Relaxed structures from a DFT study of an O vacancy near the interface of amorphous Al2O3 on amorphous InGaZnO4

They can include metastable forms and reference structures, such as a clean host or a free molecule. Learned potentials proposed many of the starting structures, and made any amorphous part.

A periodic cell (Al52Ga20In20O157Zn20, charge +2), relaxed in r2SCAN:
269
Lattice="11 0 0 0 11 0 0 0 25.6374" pbc="T T T"
O 7.591 9.511 0.201
O 0.284 9.936 0.234
Ga 8.304 3.787 0.317
In 2.582 3.962 0.508
O 5.702 7.211 0.636
Zn 6.998 0.293 0.675
Zn 3.581 0.539 0.669
In 9.417 9.096 1.048
Ga 5.7 5.325 1.073
O 8.981 5.355 1.105
In 3.578 7.527 1.07
O 1.395 7.738 1.142
O 5.873 3.258 1.16
In 10.964 6.161 1.2
O 3.847 5.402 1.321
O 3.128 2.205 1.632
O 9.094 2.675 1.59
Zn 10.992 2.911 1.635
O 3.342 9.822 1.59
O 0.433 0.991 1.736
Zn 1.464 9.657 1.841
O 0.951 4.473 2.18
O 5.825 0.292 2.326
O 8.781 10.646 2.406
Ga 5.76 2.127 2.536
O 9.632 7.574 2.551
O 6.389 5.575 2.861
Ga 10.359 0.323 3.048
Zn 8.447 5.839 2.959
O 4.285 7.698 3.083
Ga 2.845 2.021 3.421
Zn 8.831 2.89 3.484
O 0.372 9.741 3.485
In 4.259 9.873 3.484
O 0.986 6.691 3.722
O 7.13 2.11 3.788
O 4.589 2.699 3.875
Zn 4.966 4.707 3.951
Ga 1.308 4.845 3.99
Ga 10.711 8.004 4.004
In 7.363 10.915 4.064
O 2.922 0.366 4.17
O 9.359 4.548 4.246
Zn 2.824 7.104 4.198
O 1.616 2.975 4.341
In 6.024 7.328 4.278
O 10.067 1.467 4.456
O 6.006 9.398 4.465
O 3.183 5.182 4.569
O 7.928 6.886 4.971
Zn 1.587 10.218 5.002
O 2.893 8.809 5.091
Ga 5.776 2.416 5.44
O 8.733 9.974 5.393
O 6.176 4.242 5.508
Zn 0.144 2.888 5.665
O 10.666 8.117 5.827
O 6.717 0.924 5.924
O 0.844 4.836 5.911
In 8.26 4.979 5.933
O 5.074 6.805 6.11
In 9.728 0.468 6.382
In 2.819 4.014 6.378
O 4.21 2.285 6.544
In 8.641 8.191 6.571
Zn 0.267 6.452 6.737
O 0.752 10.7 6.676
In 3.782 8.199 6.874
Zn 2.774 0.889 7.024
O 1.56 2.446 7.139
O 9.823 2.491 7.078
O 4.193 10.355 7.175
Zn 5.654 5.328 7.309
O 9.37 6.27 7.362
O 1.718 7.561 7.605
In 6.376 10.767 7.572
O 7.458 4.341 7.773
O 7.04 8.783 7.799
Ga 0.751 9.174 7.758
O 4.045 4.429 8.03
O 8.475 0.326 8.103
In 8.132 2.476 8.459
Ga 4.471 2.608 8.486
O 6.127 1.742 8.615
O 10.127 8.983 8.684
In 0.338 2.841 8.797
Zn 8.551 5.467 8.996
O 4.129 8.277 8.966
Ga 3.819 10.214 9.02
O 3.335 1.129 9.096
O 1.938 9.748 9.113
O 5.982 6.053 9.2
O 9.521 3.751 9.578
Zn 2.301 7.638 9.643
In 6.193 8.08 9.575
O 5.59 10.266 9.836
O 0.05 1.084 9.93
In 9.423 10.835 9.908
O 1.697 3.894 9.958
Ga 10.029 7.861 10.22
O 4.633 3.29 10.326
Ga 4.818 5.146 10.292
O 8.395 6.957 10.283
Zn 1.72 0.154 10.441
Zn 6.2 1.204 10.52
O 0.589 6.97 10.492
O 8.143 1.448 10.555
O 3.3 6.27 10.751
Ga 2.91 2.97 11.015
O 9.719 9.356 11.362
In 9.358 2.85 11.537
In 1.319 5.321 11.608
O 2.77 9.667 11.602
O 2.241 1.458 11.787
Zn 4.581 10.215 11.768
O 5.655 5.75 11.954
Zn 7.615 6.169 11.977
O 5.505 8.465 12.056
O 5.351 0.899 12.177
Ga 4.291 6.954 12.194
O 0.032 3.741 12.287
O 8.12 4.338 12.393
O 2.99 4.152 12.455
O 10.062 1.253 12.915
Ga 0.902 1.356 13.027
O 8.142 7.801 13.215
Ga 9.662 8.977 13.176
Ga 2.125 9.187 13.252
O 3.103 7.463 13.42
O 0.403 8.343 13.515
Ga 6.497 8.525 13.632
O 0.661 5.685 13.722
Ga 6.045 1.167 13.813
Zn 3.301 3.082 13.941
O 1.404 10.843 13.934
Al 7.954 3.95 14.068
Al 0.137 4.064 14.057
O 7.535 2.197 14.167
O 6.562 10.334 14.245
O 1.223 2.649 14.326
Al 0.518 7.069 14.744
O 9.379 9.975 14.7
O 4.763 2.034 14.79
O 9.541 3.747 14.826
In 9.365 1.151 14.891
O 7.359 5.47 14.867
O 3.1 9.325 15.018
O 5.617 7.644 15.106
Al 3.565 7.588 15.203
O 4.011 5.808 15.388
Al 1.97 10.542 15.613
Al 5.723 5.705 15.65
O 10.019 7.35 15.7
O 1.901 6.962 15.812
O 3.013 3.552 15.907
Al 7.107 10.102 15.899
Al 8.407 6.585 16.027
O 0.652 4.364 16.127
Al 2.404 5.231 16.118
Al 1.371 2.608 16.173
Al 9.831 9.101 16.249
O 2.268 1.107 16.307
O 7.889 8.475 16.289
Al 4.561 2.821 16.374
O 0.508 9.758 16.353
O 8.19 0.281 16.491
O 10.6 1.973 16.483
O 5.765 4.11 16.579
Al 9.859 3.673 16.692
O 5.631 9.788 16.809
Al 6.133 8.052 17.035
O 8.895 5.2 17.073
O 6.699 6.356 17.165
O 8.076 2.862 17.255
O 4.134 7.79 17.358
Al 7.263 4.395 17.536
O 2.762 10.26 17.659
Al 7.942 1.262 17.927
O 4.373 1.955 17.867
O 2.546 5.345 17.882
Al 4.253 9.503 17.862
Al 1.041 9.685 18.049
Al 2.668 1.138 18.147
O 1.573 2.677 18.101
Al 2.807 7.007 18.357
O 10.137 9.172 18.395
O 10.323 3.592 18.507
O 1.409 8.057 18.558
O 6.52 0.552 18.674
Al 10.921 1.887 18.735
Al 1.188 4.418 18.659
O 6.654 8.41 18.745
O 0.891 0.279 18.837
O 0.112 5.829 18.814
O 9.364 0.95 18.902
Al 9.471 5.115 19.209
Al 10.729 7.503 19.235
O 7.459 4.851 19.256
Al 7.241 6.795 19.256
O 8.97 6.911 19.299
Al 5.165 1.559 19.468
O 4.564 9.446 19.641
Al 9.509 10.354 19.642
Al 6.391 9.977 19.821
O 3.393 0.975 19.858
O 3.489 6.815 19.967
O 6.041 2.854 20.427
O 1.868 4.341 20.36
O 5.953 6.41 20.407
O 0.491 1.978 20.484
O 8.026 10.136 20.476
Al 0.989 0.249 20.745
Al 6.134 4.65 20.83
Al 4.862 7.818 20.771
O 2.107 9.838 20.845
O 5.599 0.411 20.889
O 9.782 4.779 20.925
O 0.146 7.536 20.957
Al 3.789 10.566 20.959
Al 2.966 5.55 21.085
O 10.481 10.372 21.063
Al 1.32 3.083 21.504
O 6.217 8.83 21.454
O 4.372 4.592 21.626
Al 6.629 1.706 21.833
Al 0.072 5.855 21.819
Al 1.69 8.244 21.779
O 3.627 8.306 22.018
Al 7.617 9.654 22.142
O 8.298 2.384 22.247
O 1.837 6.354 22.172
O 7.208 4.889 22.299
Al 8.904 4.253 22.398
O 1.005 0.504 22.546
O 2.693 2.504 22.511
O 0.433 4.051 22.645
O 3.887 0.002 22.76
Al 4.149 3.409 22.933
Al 10.62 10.274 22.882
O 7.005 0.138 22.996
O 9.081 9.116 22.989
O 5.63 2.458 23.115
O 9.781 6.001 23.065
Al 2.476 0.897 23.323
O 0.779 8.894 23.272
O 5.031 6.465 23.558
Al 4.151 7.936 23.643
Al 6.589 5.796 23.71
Al 5.369 10.863 23.747
Al 9.28 7.504 23.777
Al 8.74 1.777 23.875
O 10.014 0.566 24.186
O 9.334 3.594 24.207
O 7.58 7.208 24.185
O 5.365 9.155 24.244
Al 0.119 3.976 24.349
O 4.071 3.508 24.692
O 2.83 8.065 24.766
O 2.164 0.552 24.974
Al 5.732 2.681 25.016
Al 1.049 8.414 25.016
O 6.707 4.646 25.091
O 5.222 0.849 25.223
O 7.522 1.992 25.167
O 1.009 5.188 25.231
O 10.278 7.684 25.232
Al 6.563 8.261 25.204
O 0.608 2.603 25.337
Al 0.46 0.767 25.506

A periodic cell (Al52Ga20In20O157Zn20, charge +2), relaxed in r2SCAN:
269
Lattice="11 0 0 0 11 0 0 0 25.6374" pbc="T T T"
O 7.585 9.516 0.236
O 0.293 9.947 0.23
Ga 8.297 3.784 0.326
In 2.579 3.994 0.493
O 5.699 7.199 0.622
Zn 6.946 0.293 0.663
Zn 3.549 0.582 0.695
Ga 5.699 5.33 1.092
O 8.966 5.364 1.095
In 3.59 7.547 1.071
O 1.409 7.748 1.13
In 9.426 9.119 1.066
O 5.871 3.276 1.179
In 10.953 6.178 1.186
O 3.844 5.423 1.322
O 3.094 2.25 1.635
O 9.096 2.695 1.617
Zn 10.997 2.927 1.644
O 3.359 9.835 1.581
O 0.428 1.002 1.746
Zn 1.48 9.666 1.839
O 0.937 4.505 2.187
O 5.843 0.311 2.342
O 8.826 10.617 2.491
Ga 5.83 2.145 2.568
O 9.65 7.572 2.553
O 6.41 5.602 2.877
Zn 8.457 5.838 2.961
Ga 10.398 0.337 3.097
O 4.332 7.74 3.089
Ga 2.872 2.061 3.429
Zn 8.866 2.913 3.518
O 0.42 9.755 3.501
In 4.321 9.919 3.461
O 1.05 6.759 3.712
O 7.186 2.101 3.82
O 4.623 2.72 3.879
Zn 5.025 4.721 3.989
Ga 1.366 4.917 3.964
Ga 10.73 8.021 3.998
O 2.945 0.389 4.135
In 7.413 10.926 4.136
Zn 2.869 7.18 4.221
O 9.347 4.584 4.281
In 6.037 7.347 4.34
O 1.684 3.05 4.377
O 10.134 1.49 4.506
O 3.24 5.258 4.55
O 6.041 9.414 4.491
O 7.935 6.944 5.047
Zn 1.639 10.234 5.01
O 2.984 8.865 5.138
Ga 5.747 2.432 5.479
O 6.204 4.234 5.544
Zn 0.116 3.01 5.636
O 8.757 10.075 5.553
O 10.672 8.167 5.807
O 6.587 0.886 5.911
O 0.867 4.931 5.881
In 8.237 5.02 5.976
O 5.159 6.876 6.247
In 2.824 4.065 6.318
In 9.821 0.565 6.505
O 4.16 2.336 6.563
Zn 0.289 6.545 6.71
In 8.673 8.25 6.651
O 0.876 10.766 6.713
In 3.86 8.306 6.931
O 9.727 2.667 7.025
Zn 2.756 0.974 7.091
O 1.518 2.555 7.157
O 9.412 6.305 7.382
O 4.173 10.439 7.353
Zn 5.652 5.467 7.553
O 1.759 7.658 7.633
In 6.379 10.817 7.63
O 7.413 4.485 7.865
Ga 0.854 9.294 7.866
O 3.979 4.549 7.979
O 7.086 8.838 7.99
O 8.434 0.414 8.127
In 8.104 2.567 8.478
Ga 4.47 2.794 8.48
O 6.093 1.848 8.556
O 10.204 9.024 8.682
In 0.295 3.044 8.771
Zn 8.586 5.54 9.037
O 4.137 8.307 9.044
O 3.37 1.313 9.223
Ga 3.828 10.256 9.211
O 1.969 9.855 9.29
O 10.909 1.08 9.37
O 6.034 6.106 9.562
Zn 2.366 7.478 9.569
O 9.505 3.791 9.661
In 6.169 8.169 9.759
O 5.561 10.383 9.994
In 9.341 10.922 9.971
Zn 1.57 0.582 10.053
O 1.687 3.595 10.224
Ga 10.232 7.907 10.201
O 4.754 3.46 10.324
O 8.77 6.832 10.422
Zn 6.122 1.372 10.481
O 8.058 1.539 10.546
O 0.759 6.977 10.603
Ga 4.93 5.242 10.738
O 3.307 6.265 10.873
Ga 3.233 2.654 11.146
O 9.725 9.393 11.326
In 9.183 2.953 11.64
O 2.251 1.175 11.72
In 1.475 5.125 11.668
O 3.19 9.281 11.751
O 5.702 8.335 11.931
O 4.978 1.348 12
Zn 4.864 10.331 12.05
Zn 8.957 5.911 12.15
Ga 3.973 7.492 12.123
O 7.793 4.376 12.407
O 10.485 4.555 12.434
O 10.27 1.288 12.459
O 3.036 3.893 12.495
O 5.239 5.887 12.57
Ga 1.049 1.318 13.034
Ga 9.505 8.964 13.109
Ga 1.91 9.162 13.066
O 8.288 7.554 13.161
Ga 6.495 7.122 13.298
O 0.252 8.246 13.409
Ga 5.899 1.554 13.591
O 7.708 1.933 13.605
O 2.804 7.536 13.578
Zn 4.245 4.415 13.831
O 1.325 5.325 14.017
O 1.485 10.717 13.973
O 5.594 10.757 13.976
Al 7.447 3.818 14.052
O 0.68 2.599 14.28
O 5.726 3.263 14.331
Al 10.775 4.337 14.27
In 9.498 1.329 14.486
Al 0.577 6.886 14.483
O 9.428 10.197 14.464
O 9.155 3.589 14.838
O 10.03 6.096 14.793
O 5.494 7.82 14.794
O 7.083 5.668 14.876
Al 5.126 9.562 15.096
O 3.358 9.361 15.237
O 3.994 5.792 15.339
Al 3.34 7.508 15.341
Al 1.988 10.442 15.731
O 2.865 3.516 15.763
Al 2.06 5.126 15.768
Al 8.583 6.338 15.798
O 1.681 6.946 15.877
Al 5.665 6.138 16.049
Al 1.238 2.511 16.052
Al 9.671 9.626 16.15
O 0.397 4.216 16.164
O 8.731 8.093 16.207
O 2.213 1.053 16.288
O 10.418 1.789 16.427
O 0.445 9.726 16.401
Al 9.615 3.443 16.69
O 5.642 9.6 16.767
O 8.244 10.457 16.871
O 8.634 4.997 17.014
Al 3.943 3.752 17.149
O 5.546 4.568 17.085
Al 7.277 8.851 17.126
O 7.846 2.562 17.154
O 6.737 6.965 17.238
O 3.887 7.588 17.217
Al 7.165 4.107 17.665
O 2.595 5.079 17.718
O 2.776 10.144 17.654
Al 7.867 0.923 17.839
Al 4.255 9.219 17.835
O 1.431 2.597 18.032
Al 2.591 1.076 18.148
O 4.168 2.285 18.057
Al 0.977 9.577 18.147
Al 2.702 6.81 18.299
O 10.14 3.462 18.491
O 1.373 7.912 18.541
Al 1.084 4.284 18.604
O 6.357 0.518 18.654
O 10.23 9.134 18.705
O 0.904 0.245 18.822
Al 10.823 1.787 18.751
O 0.083 5.713 18.765
O 9.292 0.846 18.896
O 7.164 8.767 18.883
Al 7.244 6.946 19.043
O 7.471 4.679 19.297
Al 9.398 5.008 19.254
O 8.959 6.779 19.266
Al 10.689 7.418 19.252
Al 5.072 1.56 19.497
O 4.64 9.276 19.597
O 3.36 0.827 19.823
Al 9.42 10.303 19.775
O 3.472 6.701 19.887
Al 6.399 10.058 19.928
O 5.997 6.447 20.216
O 1.863 4.269 20.291
O 0.462 1.938 20.473
O 5.997 2.817 20.456
Al 0.977 0.203 20.744
O 7.967 10.439 20.71
Al 6.182 4.661 20.751
Al 4.884 7.761 20.75
O 2.057 9.75 20.802
O 5.512 0.382 20.928
O 9.797 4.707 20.959
Al 2.95 5.488 21.044
O 0.116 7.433 20.974
Al 3.759 10.432 20.966
O 10.464 10.373 21.136
Al 1.317 3.038 21.485
O 6.241 8.807 21.478
O 4.395 4.603 21.582
Al 6.608 1.674 21.843
Al 1.647 8.185 21.764
Al 0.073 5.791 21.852
O 3.637 8.303 21.962
O 1.859 6.31 22.152
O 8.265 2.378 22.268
O 7.194 4.916 22.267
Al 7.58 9.672 22.251
Al 8.859 4.22 22.406
O 1.031 0.488 22.541
O 2.728 2.486 22.463
O 0.495 4.032 22.652
O 3.849 10.935 22.777
Al 4.165 3.423 22.905
Al 10.62 10.272 22.918
O 9.069 9.112 23.041
O 6.955 0.151 23.086
O 5.623 2.454 23.128
O 9.788 5.967 23.099
Al 2.487 0.903 23.32
O 0.77 8.864 23.267
O 5.035 6.482 23.491
Al 4.154 7.948 23.612
Al 6.58 5.798 23.697
Al 9.284 7.485 23.792
Al 5.319 10.868 23.783
Al 8.717 1.767 23.89
O 10.014 0.575 24.196
O 9.327 3.581 24.201
O 7.579 7.199 24.197
Al 0.108 3.982 24.346
O 5.367 9.151 24.256
O 4.059 3.536 24.67
O 2.84 8.066 24.745
O 2.158 0.587 24.976
Al 5.721 2.709 25.019
Al 1.059 8.414 25.015
O 6.688 4.635 25.073
O 5.187 0.873 25.245
O 7.513 1.999 25.194
O 0.997 5.201 25.223
O 10.277 7.691 25.248
Al 6.571 8.26 25.215
O 0.593 2.62 25.35
Al 0.457 0.786 25.517

A periodic cell (Al52Ga20In20O157Zn20, charge +1, net moment 1 μB), relaxed in r2SCAN:
269
Lattice="11 0 0 0 11 0 0 0 25.6374" pbc="T T T"
O 7.601 9.53 0.249
Ga 8.275 3.776 0.335
O 0.298 9.952 0.255
In 2.57 3.97 0.498
Zn 6.908 0.309 0.562
Zn 3.629 0.535 0.664
O 5.713 7.209 0.665
Ga 5.696 5.325 1.131
O 8.966 5.348 1.102
In 3.576 7.518 1.084
O 1.395 7.731 1.136
In 9.423 9.102 1.132
O 5.92 3.269 1.201
In 10.952 6.162 1.177
O 3.839 5.407 1.329
O 3.376 9.754 1.502
O 3.124 2.219 1.581
O 9.033 2.66 1.625
Zn 10.932 2.897 1.661
O 0.426 0.99 1.767
Zn 1.51 9.647 1.853
O 5.647 0.328 2.09
O 0.913 4.462 2.172
Ga 5.811 2.079 2.556
O 9.7 7.519 2.596
O 8.871 10.494 2.654
O 6.393 5.567 2.929
Zn 8.466 5.783 2.973
Ga 10.45 0.283 3.146
O 4.342 7.72 3.124
In 4.466 9.893 3.319
Ga 2.897 1.962 3.361
Zn 8.775 2.775 3.535
O 0.493 9.702 3.544
O 1.118 6.682 3.743
O 7.106 1.873 3.887
O 4.619 2.629 3.886
Ga 1.369 4.812 3.945
O 3.013 0.262 3.998
Ga 10.822 7.958 4.025
Zn 5.033 4.638 4.07
O 1.685 2.904 4.308
O 9.222 4.473 4.258
Zn 2.93 7.102 4.314
In 6.083 7.33 4.344
O 6.194 9.408 4.345
O 10.014 1.429 4.489
In 7.651 10.869 4.474
O 3.216 5.139 4.575
Zn 1.775 10.189 5.006
O 7.964 6.892 5.095
O 3.048 8.773 5.262
Ga 5.73 2.224 5.503
Zn 0.034 2.732 5.567
O 6.174 4.044 5.583
O 0.755 4.683 5.787
O 10.765 8.019 5.855
O 8.929 10.028 5.877
In 8.176 4.924 5.971
O 6.628 0.774 6.186
In 2.74 3.804 6.239
O 5.177 6.717 6.194
O 4.099 2.085 6.531
Zn 0.261 6.274 6.663
O 0.989 10.563 6.748
In 8.714 8.119 6.769
In 3.938 8.145 7.009
In 9.922 0.323 7.135
O 1.392 2.352 7.067
O 9.619 2.464 7.108
Zn 2.711 0.717 7.234
O 9.419 6.119 7.381
Zn 5.579 5.277 7.518
O 1.8 7.268 7.555
Ga 0.845 8.883 7.592
O 4.129 10.223 7.704
O 3.896 4.361 7.905
O 7.379 4.397 7.862
O 6.993 8.616 7.956
In 6.295 10.679 7.976
Ga 4.361 2.625 8.412
O 10.173 8.799 8.437
In 7.948 2.482 8.522
O 8.303 0.295 8.563
In 0.163 2.963 8.65
O 5.955 1.754 8.765
Zn 8.577 5.455 9.047
O 3.077 1.418 9.137
O 4.143 7.845 9.091
O 10.817 0.904 9.159
O 1.866 9.417 9.192
Zn 2.213 7.156 9.507
O 5.933 5.759 9.588
Ga 3.758 9.631 9.554
O 9.452 3.763 9.667
Zn 1.44 0.151 9.795
In 6.28 7.814 9.763
O 1.457 3.7 10.07
Ga 10.097 7.954 10.089
O 5.598 10.016 10.065
O 8.521 6.947 10.338
O 4.489 3.234 10.391
In 9.296 0.317 10.487
O 0.509 6.865 10.513
O 7.854 1.825 10.726
Ga 4.761 5.004 10.736
Zn 5.918 1.783 10.784
Ga 2.766 2.509 10.767
O 3.081 6.073 10.933
O 9.783 9.466 11.267
O 1.956 0.948 11.408
O 3.314 9.462 11.506
In 1.26 5.086 11.645
In 9.087 3.19 11.716
O 5.653 7.767 11.872
Zn 5.056 10.304 11.969
Zn 8.671 6.107 12.18
O 10.259 1.447 12.283
Ga 4.038 6.925 12.35
O 5.095 1.195 12.379
O 2.462 3.239 12.527
O 7.673 4.511 12.494
O 10.355 4.723 12.512
O 4.797 5.255 12.597
Ga 1.215 1.604 12.915
Ga 2.119 9.361 12.894
Ga 9.734 9.127 13.089
O 8.406 7.81 13.173
O 0.441 8.397 13.324
Ga 6.63 8.113 13.384
O 2.956 7.748 13.543
O 6.178 9.932 13.608
Zn 3.94 3.857 13.729
O 7.732 2.038 13.769
O 1.357 5.442 13.942
O 1.637 10.891 13.853
Ga 5.952 1.502 14
Al 7.364 3.958 14.164
O 0.517 2.614 14.302
Al 10.734 4.526 14.335
Al 0.65 7.038 14.43
O 9.561 10.349 14.445
In 9.601 1.484 14.461
O 5.67 3.307 14.474
O 10.094 6.28 14.826
O 9.162 3.746 14.912
O 5.509 7.839 14.908
O 7.182 5.649 15.017
Al 5.231 9.713 15.076
O 3.469 9.544 15.194
O 3.975 5.911 15.395
Al 3.442 7.656 15.355
O 2.895 3.617 15.645
Al 2.042 10.589 15.616
Al 2.166 5.287 15.716
O 1.74 7.103 15.811
Al 8.624 6.437 15.857
Al 1.225 2.627 16.047
Al 5.712 6.206 15.974
O 0.461 4.348 16.126
Al 9.723 9.751 16.145
O 2.222 1.182 16.235
O 8.759 8.222 16.184
O 0.516 9.852 16.331
O 10.452 1.91 16.523
Al 9.629 3.55 16.729
O 5.709 9.727 16.756
O 8.29 10.576 16.857
Al 3.996 3.864 17.057
O 5.574 4.687 17.103
O 8.748 5.138 17.13
Al 7.322 8.944 17.13
O 7.885 2.713 17.199
O 6.79 7.05 17.233
O 3.896 7.757 17.228
O 2.837 10.3 17.624
Al 7.194 4.268 17.673
O 2.625 5.181 17.667
Al 7.907 1.045 17.824
Al 4.301 9.367 17.819
O 4.212 2.392 17.974
O 1.494 2.715 17.996
Al 2.638 1.197 18.091
Al 1.039 9.703 18.074
Al 2.728 6.921 18.268
O 10.226 3.587 18.505
O 1.412 8.046 18.506
O 6.395 0.63 18.632
Al 1.111 4.394 18.577
O 10.266 9.261 18.628
Al 10.864 1.881 18.693
O 0.138 5.851 18.737
O 0.944 0.344 18.789
O 9.319 0.959 18.897
O 7.169 8.864 18.881
Al 7.269 7.029 19.047
Al 9.442 5.155 19.199
Al 10.736 7.553 19.224
O 7.483 4.857 19.302
O 9.002 6.929 19.266
Al 5.115 1.699 19.438
O 4.654 9.408 19.595
Al 9.454 10.401 19.739
O 3.405 0.98 19.773
O 3.476 6.794 19.864
Al 6.425 10.171 19.915
O 6.008 6.572 20.238
O 1.877 4.354 20.273
O 0.495 2.011 20.44
O 6.034 2.944 20.412
Al 0.996 0.282 20.721
Al 4.879 7.876 20.737
O 8.004 10.514 20.687
Al 6.198 4.781 20.752
O 2.121 9.858 20.801
O 5.546 0.518 20.895
O 9.814 4.827 20.916
O 0.167 7.544 20.948
Al 3.793 10.607 20.902
Al 2.959 5.578 21.022
O 10.498 10.422 21.106
Al 1.328 3.115 21.463
O 6.227 8.935 21.48
O 4.403 4.697 21.572
Al 6.628 1.792 21.814
Al 0.079 5.887 21.821
Al 1.691 8.265 21.764
O 3.633 8.286 21.986
O 1.851 6.354 22.146
O 8.3 2.448 22.239
Al 7.612 9.749 22.224
O 7.226 4.99 22.266
Al 8.906 4.302 22.381
O 1.041 0.562 22.523
O 2.735 2.563 22.459
O 0.449 4.06 22.634
O 3.863 0.003 22.72
Al 4.171 3.514 22.897
Al 10.644 10.326 22.898
O 9.083 9.158 23.018
O 6.972 0.216 23.058
O 5.655 2.583 23.089
O 9.795 6.042 23.071
Al 2.501 0.962 23.311
O 0.791 8.926 23.27
O 5.048 6.49 23.561
Al 4.15 7.946 23.633
Al 6.601 5.821 23.722
Al 5.331 10.876 23.714
Al 9.28 7.541 23.793
Al 8.739 1.815 23.861
O 10.026 0.606 24.179
O 9.331 3.625 24.203
O 7.585 7.232 24.216
Al 0.115 3.977 24.341
O 5.362 9.176 24.261
O 4.063 3.574 24.667
O 2.826 8.049 24.749
O 2.177 0.594 24.963
Al 5.727 2.751 24.991
Al 1.055 8.432 25.022
O 5.179 0.926 25.125
O 6.685 4.647 25.087
O 7.516 2.022 25.153
O 1.004 5.196 25.217
Al 6.563 8.278 25.236
O 10.27 7.715 25.254
O 0.584 2.618 25.363
Al 0.48 0.782 25.529
